Relaxed structures from a DFT study of the asymmetric 52.2° grain boundary (5 -11 3)/(-5 -9 7) (Σ31) in CsCl-type RhAl

They can include metastable forms and reference structures, such as a clean host or a free molecule. Learned potentials proposed many of the starting structures, and made any amorphous part.

A form of the boundary (131 Al and 131 Rh atoms), relaxed in r2SCAN:
262
Lattice="7.2959 0 0.0011 1.216 15.1389 -0.0106 2.1023 4.4947 32.2347" pbc="T T T"
Al 4.256 7.569 0
Rh 3.045 12.334 0.144
Al 0.619 2.02 0.218
Rh 6.689 6.796 0.346
Al 5.467 11.554 0.507
Rh 3.051 1.227 0.583
Al 1.831 6.015 0.718
Al 5.479 0.435 0.947
Rh 7.897 10.769 0.857
Rh 4.266 5.237 1.064
Al 3.037 9.992 1.236
Rh 1.834 14.792 1.284
Al 6.705 4.461 1.419
Rh 5.469 9.218 1.577
Al 4.269 13.997 1.678
Rh 1.832 3.678 1.76
Al 7.909 8.44 1.956
Rh 6.698 13.21 2.031
Al 4.268 2.897 2.149
Rh 3.051 7.654 2.296
Rh 6.702 2.116 2.446
Al 1.839 12.415 2.393
Al 5.489 6.89 2.651
Al 1.857 1.321 2.835
Rh 4.263 11.645 2.789
Rh 7.921 6.105 2.985
Rh 4.297 0.52 3.181
Al 6.676 10.851 3.192
Al 3.048 5.319 3.381
Rh 1.82 10.082 3.492
Al 7.967 14.887 3.539
Rh 5.516 4.573 3.68
Al 4.246 9.312 3.912
Rh 3.065 14.071 3.897
Al 0.655 3.759 4.091
Rh 6.681 8.51 4.217
Rh 3.083 2.987 4.337
Al 5.466 13.301 4.352
Al 1.82 7.73 4.63
Rh 7.946 12.516 4.612
Al 5.572 2.237 4.719
Rh 4.292 6.948 4.944
Rh 0.668 1.419 5.009
Al 3.088 11.759 5.179
Al 6.732 6.187 5.37
Al 4.318 15.692 5.379
Rh 5.452 10.946 5.457
Rh 1.888 5.368 5.648
Rh 6.819 15.003 5.736
Al 7.867 10.14 5.931
Al 4.324 4.629 5.985
Rh 3.019 9.363 6.126
Al 1.957 14.123 6.234
Rh 6.752 3.88 6.318
Al 5.474 8.534 6.571
Al 6.707 12.687 6.711
Rh 4.276 2.282 6.785
Rh 7.919 7.777 6.832
Al 1.881 3.315 7.165
Al 3.226 6.826 7.248
Al 6.792 1.659 7.312
Rh 1.737 11.845 7.29
Rh 3.113 15.968 7.424
Rh 5.684 6.223 7.867
Al 5.629 15.066 7.865
Rh 4.676 12.691 8.121
Rh 6.453 10.13 8.176
Al 3.733 10.439 8.299
Rh 8.181 14.623 8.514
Al 4.763 3.905 8.586
Al 8.243 5.995 8.693
Rh 2.282 8.387 8.828
Al 7.084 12.438 9.141
Rh 3.455 1.741 9.307
Rh 7.226 3.689 9.255
Al 4.771 8.131 9.384
Al 3.384 14.52 9.386
Rh 3.451 5.846 9.786
Al 5.889 1.469 9.851
Rh 2.273 12.336 9.863
Al 8.31 10.155 9.965
Al 2.251 3.652 10.179
Rh 7.121 7.877 10.247
Rh 5.872 14.353 10.292
Al 5.93 5.633 10.482
Al 4.7 12.115 10.539
Rh 2.229 16.444 10.67
Rh 3.503 9.935 10.899
Al 8.34 14.215 11.037
Rh 4.727 3.437 11.127
Al 2.262 7.686 11.16
Rh 8.337 5.455 11.468
Rh 7.127 11.962 11.513
Al 5.925 9.728 11.554
Al 4.681 16.251 11.592
Al 7.135 3.214 11.833
Rh 3.476 14.023 11.936
Rh 4.715 7.502 11.99
Al 2.277 11.766 12.248
Al 3.486 5.281 12.306
Rh 7.112 16.083 12.361
Rh 8.319 9.538 12.538
Al 5.91 13.835 12.748
Rh 2.259 3.025 12.762
Al 7.121 7.312 12.761
Rh 4.706 11.579 13.067
Al 2.258 15.907 13.136
Rh 5.931 5.077 13.187
Al 3.485 9.342 13.333
Al 4.701 2.831 13.597
Rh 8.353 13.665 13.588
Rh 2.265 7.107 13.67
Al 7.135 11.391 13.926
Al 8.339 4.875 14.004
Rh 4.692 15.708 14.046
Rh 5.911 9.159 14.197
Rh 7.129 2.622 14.428
Al 3.487 13.449 14.395
Al 4.705 6.923 14.485
Rh 2.272 11.209 14.729
Rh 3.484 4.684 14.873
Al 7.136 15.514 14.855
Al 8.34 8.968 15.01
Rh 5.912 13.262 15.235
Al 2.263 2.436 15.278
Rh 7.138 6.73 15.337
Al 4.704 11.016 15.554
Al 5.919 4.489 15.688
Rh 2.274 15.329 15.694
Rh 3.479 8.775 15.842
Al 8.357 13.078 16.061
Rh 5.917 17.375 16.108
Al 2.262 6.533 16.177
Rh 7.14 10.835 16.395
Rh 8.345 4.281 16.543
Al 4.7 15.121 16.55
Al 5.915 8.595 16.684
Rh 3.481 12.881 16.901
Rh 4.707 6.349 17.003
Al 8.356 17.175 16.96
Al 2.278 10.643 17.227
Al 3.482 4.097 17.383
Rh 7.135 14.927 17.365
Rh 8.347 8.402 17.508
Al 7.132 6.162 17.843
Al 5.913 12.688 17.753
Rh 3.49 16.989 17.809
Rh 4.708 10.452 18.041
Rh 5.926 3.903 18.192
Al 2.28 14.735 18.233
Al 3.483 8.219 18.311
Rh 2.265 5.946 18.649
Rh 8.354 12.504 18.568
Al 5.918 16.779 18.641
Al 7.134 10.269 18.904
Al 8.361 3.704 19.101
Rh 4.687 14.534 19.051
Rh 5.912 8.032 19.17
Al 4.709 5.776 19.489
Al 3.498 12.299 19.477
Rh 8.36 16.586 19.476
Rh 2.3 10.072 19.7
Rh 3.507 3.528 19.877
Al 7.133 14.33 19.931
Al 8.342 7.845 19.99
Rh 5.904 12.108 20.248
Rh 7.143 5.588 20.301
Al 3.484 16.396 20.404
Al 5.938 3.36 20.646
Rh 3.492 7.649 20.725
Al 4.694 9.883 20.683
Rh 2.281 14.156 20.769
Al 8.357 11.924 21.077
Rh 5.892 16.173 21.11
Al 2.279 5.396 21.201
Rh 7.116 9.675 21.339
Rh 8.389 3.167 21.568
Al 5.918 7.495 21.698
Al 4.689 13.977 21.755
Rh 4.747 5.258 21.945
Rh 3.498 11.734 21.991
Al 8.368 15.958 22.059
Al 2.309 9.456 22.273
Rh 8.346 7.274 22.375
Al 4.73 18.142 22.387
Rh 7.168 13.765 22.451
Al 7.235 5.091 22.851
Al 5.848 11.48 22.854
Rh 7.164 17.87 22.931
Rh 3.393 15.921 22.982
Al 3.535 7.173 23.097
Rh 8.337 11.224 23.41
Al 2.376 13.616 23.545
Rh 2.438 4.988 23.724
Al 5.856 15.705 23.652
Al 6.885 9.171 23.938
Rh 5.943 6.92 24.117
Rh 4.166 9.481 24.061
Al 4.99 4.545 24.372
Rh 4.935 13.388 24.371
Rh 7.506 3.643 24.814
Rh 8.882 7.766 24.947
Al 3.827 17.951 24.925
Al 7.393 12.785 24.989
Al 8.737 16.296 25.073
Rh 2.7 11.834 25.405
Al 3.912 6.923 25.527
Rh 6.343 17.328 25.453
Al 5.144 11.077 25.667
Rh 3.867 15.731 25.92
Al 8.661 5.488 26.003
Rh 7.6 10.248 26.112
Al 2.751 9.471 26.307
Al 6.295 14.982 26.252
Rh 3.799 4.608 26.502
Rh 8.731 14.243 26.589
Rh 5.167 8.665 26.78
Al 6.3 3.919 26.859
Al 3.887 13.423 26.867
Al 7.531 7.852 27.059
Rh 9.95 18.192 27.228
Rh 6.327 12.663 27.294
Al 5.047 17.374 27.519
Rh 2.672 7.095 27.626
Al 8.799 11.881 27.608
Al 5.153 6.31 27.885
Rh 7.535 16.624 27.9
Rh 3.938 11.101 28.021
Al 9.964 15.851 28.146
Rh 7.553 5.539 28.341
Al 6.373 10.299 28.326
Rh 5.103 15.038 28.558
Al 2.652 4.723 28.698
Rh 8.799 9.528 28.745
Al 7.571 14.292 28.857
Al 3.943 8.759 29.046
Rh 6.322 19.091 29.056
Rh 2.698 13.506 29.253
Rh 6.356 7.966 29.448
Al 8.762 18.289 29.402
Al 5.13 12.721 29.587
Al 8.78 7.196 29.845
Rh 3.917 17.495 29.791
Rh 7.568 11.956 29.941
Al 6.351 16.714 30.089
Rh 3.921 6.401 30.206
Al 2.709 11.17 30.282
Rh 8.786 15.933 30.477
Al 6.35 5.614 30.56
Rh 5.15 10.392 30.661
Al 3.914 15.149 30.819
Rh 8.785 4.818 30.953
Al 7.581 9.619 31.002
Rh 6.353 14.374 31.173
Al 5.14 19.175 31.29
Rh 2.722 8.841 31.38
Al 8.787 13.595 31.519
Al 5.152 8.057 31.731
Rh 7.568 18.384 31.655
Rh 3.929 12.815 31.892
Al 10 17.591 32.02
Rh 7.574 7.277 32.094

A form of the boundary (127 Al and 127 Rh atoms), relaxed in r2SCAN:
254
Lattice="7.2959 0 -0.0027 1.216 15.1389 0.0014 2.4702 3.4817 31.2213" pbc="T T T"
Al 4.256 7.569 0
Rh 3.038 12.34 0.129
Al 0.614 2.012 0.241
Rh 6.683 6.793 0.344
Al 5.467 11.557 0.479
Rh 3.054 1.226 0.597
Al 1.835 6.015 0.717
Rh 7.893 10.783 0.831
Al 5.48 0.442 0.957
Rh 4.261 5.232 1.071
Al 3.035 9.996 1.217
Rh 1.834 14.79 1.294
Al 6.694 4.451 1.439
Rh 5.468 9.221 1.566
Al 4.27 14.003 1.668
Rh 1.843 3.672 1.799
Al 7.904 8.443 1.924
Rh 6.677 13.222 2.005
Al 4.276 2.891 2.171
Rh 3.051 7.658 2.296
Al 1.816 12.429 2.405
Rh 6.703 2.106 2.486
Al 5.479 6.881 2.649
Al 1.872 1.327 2.844
Rh 4.268 11.64 2.763
Rh 7.913 6.113 2.967
Rh 4.286 0.539 3.215
Al 6.681 10.87 3.157
Al 3.061 5.326 3.382
Rh 1.816 10.077 3.46
Al 7.937 14.867 3.546
Rh 5.489 4.552 3.695
Al 4.259 9.311 3.903
Rh 3.083 14.093 3.882
Al 0.631 3.771 4.077
Rh 6.688 8.537 4.198
Al 5.496 13.285 4.332
Rh 3.086 3.008 4.447
Al 1.821 7.738 4.597
Rh 7.892 12.519 4.598
Al 5.502 2.216 4.821
Rh 4.288 6.949 4.932
Rh 0.68 1.4 5.012
Al 3.051 11.719 5.011
Al 6.751 6.192 5.278
Al 3.127 0.669 5.489
Rh 5.48 10.953 5.512
Rh 1.874 5.404 5.638
Rh 6.766 14.942 5.768
Al 7.844 10.119 5.867
Rh 3.028 9.333 6.121
Al 1.938 14.171 6.105
Al 4.306 4.653 6.181
Rh 6.763 3.871 6.266
Al 5.495 8.57 6.529
Rh 4.315 13.387 6.553
Al 1.873 3.154 6.759
Rh 7.974 7.805 6.879
Rh 4.361 2.35 7.137
Rh 1.748 11.794 7.065
Al 6.792 1.492 7.17
Al 3.089 6.977 7.238
Rh 5.685 6.255 7.527
Al 6.598 12.472 7.53
Rh 3.13 15.976 7.615
Al 4.062 10.908 7.71
Al 5.543 15.146 7.884
Al 8.194 5.49 8.174
Rh 8.229 14.315 8.285
Rh 6.33 10.005 8.445
Al 1.582 9.455 8.699
Rh 7.513 3.101 8.9
Al 3.465 13.921 8.971
Al 4.902 7.838 9.122
Rh 3.541 5.334 9.197
Al 2.61 2.851 9.451
Rh 2.439 11.812 9.5
Al 6.058 1.069 9.578
Rh 7.325 7.45 9.735
Al 6.036 5.095 9.896
Rh 6.01 13.858 9.869
Al 4.93 11.657 10.113
Rh 2.391 15.905 10.291
Rh 3.65 9.473 10.373
Al 2.443 7.196 10.474
Rh 4.852 2.905 10.585
Al 8.48 13.692 10.663
Rh 1.21 4.957 10.917
Rh 7.309 11.478 10.952
Al 4.838 15.76 10.955
Al 6.146 9.281 11.079
Al 7.311 2.733 11.401
Rh 4.876 7.004 11.479
Rh 3.657 13.519 11.5
Al 3.62 4.779 11.72
Al 2.434 11.272 11.835
Rh 8.539 9.032 11.982
Rh 7.27 15.582 11.96
Rh 2.437 2.514 12.232
Al 7.32 6.804 12.202
Al 6.094 13.305 12.278
Rh 4.872 11.086 12.613
Rh 6.082 4.595 12.653
Al 2.441 15.398 12.707
Al 3.665 8.844 12.809
Al 4.856 2.346 13.063
Rh 2.451 6.607 13.123
Rh 8.518 13.151 13.134
Al 8.514 4.39 13.449
Al 7.313 10.887 13.359
Rh 4.868 15.21 13.553
Rh 6.098 8.662 13.662
Rh 7.305 2.143 13.947
Al 3.667 12.955 13.937
Al 4.871 6.433 13.963
Rh 3.655 4.186 14.329
Rh 2.44 10.704 14.264
Al 8.524 8.472 14.444
Al 7.304 15.012 14.403
Al 2.442 1.94 14.747
Rh 7.313 6.242 14.796
Rh 6.093 12.761 14.765
Al 4.884 10.515 15.07
Al 6.086 4.003 15.166
Rh 2.442 14.824 15.216
Rh 3.659 8.289 15.337
Rh 4.877 1.743 15.611
Al 2.442 6.052 15.618
Al 8.528 12.572 15.604
Rh 7.312 10.335 15.885
Rh 8.529 3.8 16.006
Al 4.885 14.622 16.055
Al 6.087 8.109 16.151
Rh 3.657 12.382 16.425
Rh 4.878 5.863 16.457
Al 8.529 16.684 16.475
Al 3.666 3.613 16.819
Al 2.446 10.152 16.778
Rh 7.316 14.439 16.893
Rh 8.53 7.92 16.958
Al 7.304 5.669 17.285
Al 6.1 12.191 17.259
Rh 3.666 16.481 17.275
Rh 4.873 9.962 17.56
Rh 6.103 3.414 17.669
Al 2.457 14.235 17.773
Al 3.657 7.738 17.863
Rh 2.453 5.473 18.088
Rh 8.52 12.018 18.098
Al 6.115 16.279 18.158
Al 7.306 9.781 18.413
Al 8.53 3.226 18.515
Rh 6.099 7.539 18.609
Rh 4.888 14.029 18.569
Al 4.877 5.319 18.944
Al 3.651 11.82 19.02
Rh 8.534 16.111 18.99
Rh 2.432 9.593 19.24
Rh 3.701 3.042 19.262
Al 8.537 7.353 19.386
Al 7.351 13.845 19.502
Rh 7.314 5.105 19.722
Rh 6.095 11.62 19.743
Al 3.659 15.891 19.821
Al 4.825 9.343 20.143
Al 6.132 2.864 20.266
Rh 3.662 7.147 20.27
Rh 9.761 13.668 20.305
Al 2.49 4.932 20.559
Rh 6.119 15.719 20.636
Al 8.528 11.429 20.747
Rh 7.321 9.152 20.849
Rh 8.579 2.72 20.931
Al 6.041 6.967 21.109
Al 4.935 13.53 21.325
Rh 4.961 4.767 21.353
Rh 3.646 11.175 21.486
Al 3.697 2.417 21.642
Rh 8.532 6.812 21.722
Al 8.361 15.774 21.771
Rh 7.429 13.291 22.025
Al 6.069 10.786 22.1
Al 7.505 4.704 22.251
Rh 3.458 15.523 22.322
Al 9.389 9.17 22.523
Rh 4.641 8.619 22.777
Rh 2.742 4.309 22.937
Al 2.777 13.134 23.047
Al 5.427 3.478 23.338
Al 6.908 7.717 23.512
Rh 7.84 2.649 23.607
Al 4.372 6.152 23.692
Rh 5.286 12.369 23.695
Al 7.881 11.647 23.984
Rh 6.61 16.274 24.085
Al 4.179 17.132 24.051
Rh 9.223 6.83 24.157
Rh 2.997 10.819 24.343
Al 9.098 15.471 24.462
Rh 6.656 5.238 24.669
Al 5.476 10.054 24.692
Al 6.665 13.972 25.041
Rh 4.208 14.753 24.956
Al 9.033 4.453 25.117
Rh 7.943 9.292 25.101
Al 3.127 8.505 25.355
Rh 4.205 3.682 25.453
Rh 9.096 13.221 25.584
Rh 5.49 7.672 25.71
Al 7.844 17.956 25.733
Al 4.219 12.432 25.944
Al 7.92 6.905 26.21
Rh 10.291 17.225 26.21
Rh 6.683 11.675 26.29
Al 5.469 16.408 26.401
Rh 3.079 6.106 26.624
Al 9.15 10.886 26.625
Rh 7.884 15.616 26.774
Al 5.474 5.34 26.89
Rh 4.283 10.088 27.024
Al 10.339 14.853 27.145
Rh 7.887 4.531 27.339
Al 6.712 9.314 27.319
Rh 5.482 14.072 27.527
Al 3.033 3.758 27.676
Rh 9.155 8.547 27.762
Al 7.91 13.299 27.839
Rh 6.685 18.085 28.007
Al 4.289 7.754 28.065
Rh 3.058 12.512 28.255
Al 9.098 17.297 28.378
Rh 6.703 6.984 28.459
Al 5.492 11.743 28.572
Rh 4.268 16.518 28.736
Al 9.155 6.195 28.817
Rh 7.919 10.967 28.925
Al 6.694 15.733 29.051
Rh 4.293 5.403 29.216
Al 3.067 10.181 29.298
Rh 9.128 14.952 29.423
Al 6.7 4.621 29.553
Rh 5.503 9.403 29.655
Al 4.277 14.173 29.783
Rh 9.136 3.834 29.927
Al 7.936 8.629 30.005
Rh 6.71 13.393 30.151
Al 5.491 18.182 30.265
Rh 3.078 7.841 30.391
Al 9.136 12.61 30.505
Rh 7.917 17.398 30.625
Al 5.504 7.067 30.743
Rh 4.288 11.832 30.878
Al 10.357 16.613 30.98
Rh 7.932 6.284 31.092

A form of the boundary (127 Al and 127 Rh atoms), relaxed in r2SCAN:
254
Lattice="7.2959 0 -0.0067 1.216 15.1389 -0.0071 -0.4065 -4.1249 31.2592" pbc="T T T"
Al 0.608 7.569 0
Al 4.269 2 0.196
Rh 6.672 12.357 0.167
Rh 3.049 6.784 0.35
Al 1.814 11.574 0.55
Rh 6.695 1.217 0.55
Al 5.483 6.007 0.675
Al 1.844 0.432 0.946
Rh 4.253 10.795 0.9
Rh 0.613 5.227 1.013
Al 6.682 10.018 1.251
Rh 5.471 14.785 1.32
Al 3.064 4.435 1.383
Rh 1.825 9.232 1.596
Rh 5.492 3.657 1.719
Al 7.897 13.994 1.723
Al 4.257 8.459 1.947
Al 0.648 2.866 2.078
Rh 3.055 13.218 2.093
Rh 6.678 7.682 2.248
Rh 3.082 2.077 2.47
Al 5.472 12.447 2.495
Al 1.829 6.893 2.619
Al 5.513 1.277 2.831
Rh 7.907 11.655 2.803
Rh 4.282 6.102 2.944
Rh 0.648 0.512 3.175
Al 3.045 10.905 3.232
Al 6.713 5.325 3.296
Rh 5.476 10.123 3.538
Rh 1.85 4.531 3.593
Al 3.079 -0.291 3.664
Al 7.89 9.329 3.917
Al 4.323 3.732 4
Rh 6.705 14.083 3.954
Rh 3.051 8.554 4.191
Rh 6.754 2.957 4.288
Al 1.852 13.304 4.386
Al 5.504 7.785 4.581
Al 1.908 2.133 4.72
Rh 0.592 6.983 4.809
Rh 4.286 12.526 4.851
Rh 4.381 1.356 5.085
Al 3.064 6.185 5.165
Al 6.651 11.739 5.229
Al 6.849 0.605 5.457
Rh 1.814 10.923 5.488
Rh 5.526 5.416 5.552
Rh 1.946 -0.186 5.916
Al 0.611 4.591 5.875
Al 4.262 10.174 5.907
Rh 3.145 3.823 6.134
Rh 6.714 9.408 6.221
Al 5.634 3.083 6.534
Rh 7.884 13.376 6.497
Al 1.843 8.612 6.603
Rh 4.256 7.77 6.746
Rh 0.815 2.377 6.901
Al 5.473 14.141 6.859
Al 2.985 12.481 7.107
Rh 1.738 6.18 7.216
Al 3.291 1.652 7.274
Al 6.732 7.15 7.317
Rh 5.955 0.817 7.692
Al 4.146 5.352 7.763
Rh 5.288 11.63 7.843
Al 7.875 11.094 8.05
Rh 6.564 4.798 8.302
Al 1.291 0.451 8.398
Al 4.084 9.374 8.597
Rh 1.505 13.479 8.905
Al 5.169 2.728 9.073
Al 1.68 4.612 9.15
Rh 2.955 7.12 9.214
Rh 6.542 9.139 9.245
Rh 3.844 0.426 9.33
Al 4.025 13.336 9.5
Rh 0.324 2.484 9.732
Al 5.349 6.881 9.728
Rh 2.798 11.143 9.798
Al 6.355 0.255 10.093
Al 1.593 8.961 10.125
Rh 4.058 4.598 10.22
Rh 6.413 13.173 10.408
Al 2.76 2.325 10.458
Rh 7.723 6.641 10.542
Al 5.293 10.965 10.529
Rh 1.535 0.076 10.944
Al 6.499 4.427 10.92
Rh 4.092 8.78 11.122
Al 1.57 12.966 11.26
Rh 5.207 2.149 11.466
Al 2.836 6.467 11.501
Rh 7.692 10.753 11.527
Al 3.998 -0.125 11.734
Rh 1.608 4.203 11.802
Al 6.508 8.529 11.794
Rh 4.01 12.793 12.064
Al 0.367 1.961 12.184
Rh 5.278 6.294 12.292
Al 2.823 10.577 12.318
Rh 6.436 -0.28 12.593
Al 4.034 4.03 12.676
Rh 1.618 8.324 12.737
Al 6.453 12.607 12.831
Rh 2.795 1.776 13.056
Al 7.692 6.089 13.053
Rh 5.271 10.388 13.215
Al 1.59 -0.476 13.388
Rh 6.476 3.843 13.501
Al 4.058 8.147 13.567
Rh 1.598 12.42 13.731
Al 5.238 1.581 13.903
Rh 2.821 5.88 13.966
Al 7.684 10.185 14.006
Rh 4.023 -0.663 14.236
Al 1.597 3.637 14.325
Rh 6.485 7.942 14.408
Al 4.041 12.229 14.531
Rh 0.376 1.395 14.717
Al 5.267 5.701 14.777
Rh 2.827 9.989 14.87
Al 6.462 -0.851 15.051
Rh 4.035 3.453 15.181
Al 1.604 7.747 15.242
Rh 6.476 12.047 15.372
Al 2.81 1.2 15.552
Rh 7.686 5.501 15.622
Al 5.267 9.802 15.705
Rh 1.601 -1.046 15.885
Al 6.472 3.255 16.015
Rh 4.042 7.549 16.076
Al 1.614 11.853 16.207
Rh 5.249 1.013 16.387
Al 2.81 5.301 16.48
Rh 7.701 9.607 16.54
Al 4.035 -1.227 16.726
Rh 1.592 3.06 16.849
Al 6.48 7.364 16.932
Rh 4.054 11.665 17.021
Al 0.392 0.817 17.251
Rh 5.256 5.121 17.291
Al 2.838 9.421 17.354
Rh 6.479 -1.418 17.526
Al 4.019 2.855 17.69
Rh 1.601 7.158 17.757
Al 6.487 11.478 17.87
Rh 2.806 0.613 18.043
Al 0.385 4.912 18.204
Rh 5.282 9.226 18.202
Al 1.624 -1.605 18.426
Rh 6.459 2.678 18.52
Al 4.043 6.972 18.582
Rh 1.64 11.281 18.665
Al 5.254 0.425 18.939
Rh 2.799 4.708 18.966
Al 7.709 9.041 19.073
Rh 4.067 -1.791 19.193
Al 1.568 2.472 19.463
Rh 6.468 6.799 19.455
Al 4.079 11.127 19.523
Rh 0.385 0.249 19.731
Al 5.241 4.535 19.756
Rh 2.869 8.853 19.791
Al 6.507 -1.964 19.997
Rh 3.984 2.222 20.135
Al 1.578 6.574 20.337
Rh 6.541 10.926 20.314
Al 2.784 0.037 20.728
Rh 0.353 4.361 20.715
Rh 1.664 -2.171 20.849
Al 5.317 8.677 20.799
Rh 4.019 6.403 21.037
Al 6.484 2.041 21.132
Al 1.722 10.747 21.164
Rh 5.279 -0.141 21.459
Al 2.728 4.121 21.529
Rh 7.753 8.517 21.525
Al 4.052 -2.334 21.757
Rh 4.233 10.576 21.927
Rh 1.535 1.863 22.012
Rh 5.122 3.882 22.043
Al 6.397 6.39 22.108
Al 2.908 8.273 22.185
Rh 6.572 -2.477 22.352
Al 3.993 1.628 22.66
Al 6.786 10.551 22.859
Rh 1.513 6.204 22.955
Al 0.201 -0.093 23.208
Rh 2.788 -0.628 23.414
Al 3.931 5.649 23.495
Rh 2.122 10.184 23.565
Al 1.345 3.852 23.94
Rh 6.339 4.822 24.041
Al 4.786 9.35 23.983
Al 5.092 -1.48 24.15
Al 2.603 -3.139 24.398
Rh 7.262 8.625 24.357
Rh 3.821 3.232 24.511
Al 6.234 2.389 24.654
Al 2.443 7.919 24.723
Rh 0.193 -2.374 24.76
Rh 1.363 1.594 25.036
Rh 4.932 7.178 25.123
Al 3.815 0.828 25.35
Rh 6.131 11.188 25.341
Al 7.466 6.411 25.382
Rh 2.551 5.586 25.705
Rh 6.263 0.079 25.769
Al 1.228 10.397 25.8
Al 1.426 -0.737 26.028
Al 5.013 4.817 26.092
Rh 3.695 9.646 26.173
Rh 3.79 -1.524 26.406
Rh 7.485 4.019 26.448
Al 6.169 8.869 26.537
Al 2.572 3.217 26.676
Al 6.225 -2.302 26.871
Rh 1.323 8.044 26.969
Rh 5.026 2.448 27.067
Rh 1.372 -3.081 27.303
Al 0.187 1.673 27.34
Al 3.754 7.27 27.257
Al 4.997 11.292 27.593
Rh 2.6 0.879 27.72
Rh 6.227 6.471 27.664
Al 5.032 0.097 28.025
Al 1.364 5.677 27.961
Rh 7.428 10.49 28.082
Rh 3.795 4.9 28.313
Al 2.564 9.725 28.426
Rh 0.17 -0.653 28.454
Al 6.247 4.109 28.638
Al 2.605 -1.445 28.763
Rh 4.995 8.925 28.787
Rh 1.398 3.319 29.009
Rh 5.021 -2.216 29.164
Al 7.429 8.136 29.18
Al 3.819 2.543 29.31
Al 0.18 -2.992 29.534
Rh 2.585 7.345 29.539
Rh 6.252 1.77 29.661
Rh 2.606 -3.783 29.937
Al 5.013 6.566 29.874
Al 1.395 0.984 30.006
Rh 7.464 5.775 30.244
Al 6.233 10.57 30.311
Rh 3.824 0.206 30.357
Al 2.594 4.995 30.582
Al 6.263 -0.573 30.708
Rh 1.382 9.785 30.707
Rh 5.028 4.218 30.907
Rh 1.405 -1.355 31.09
Al 3.808 9.002 31.061
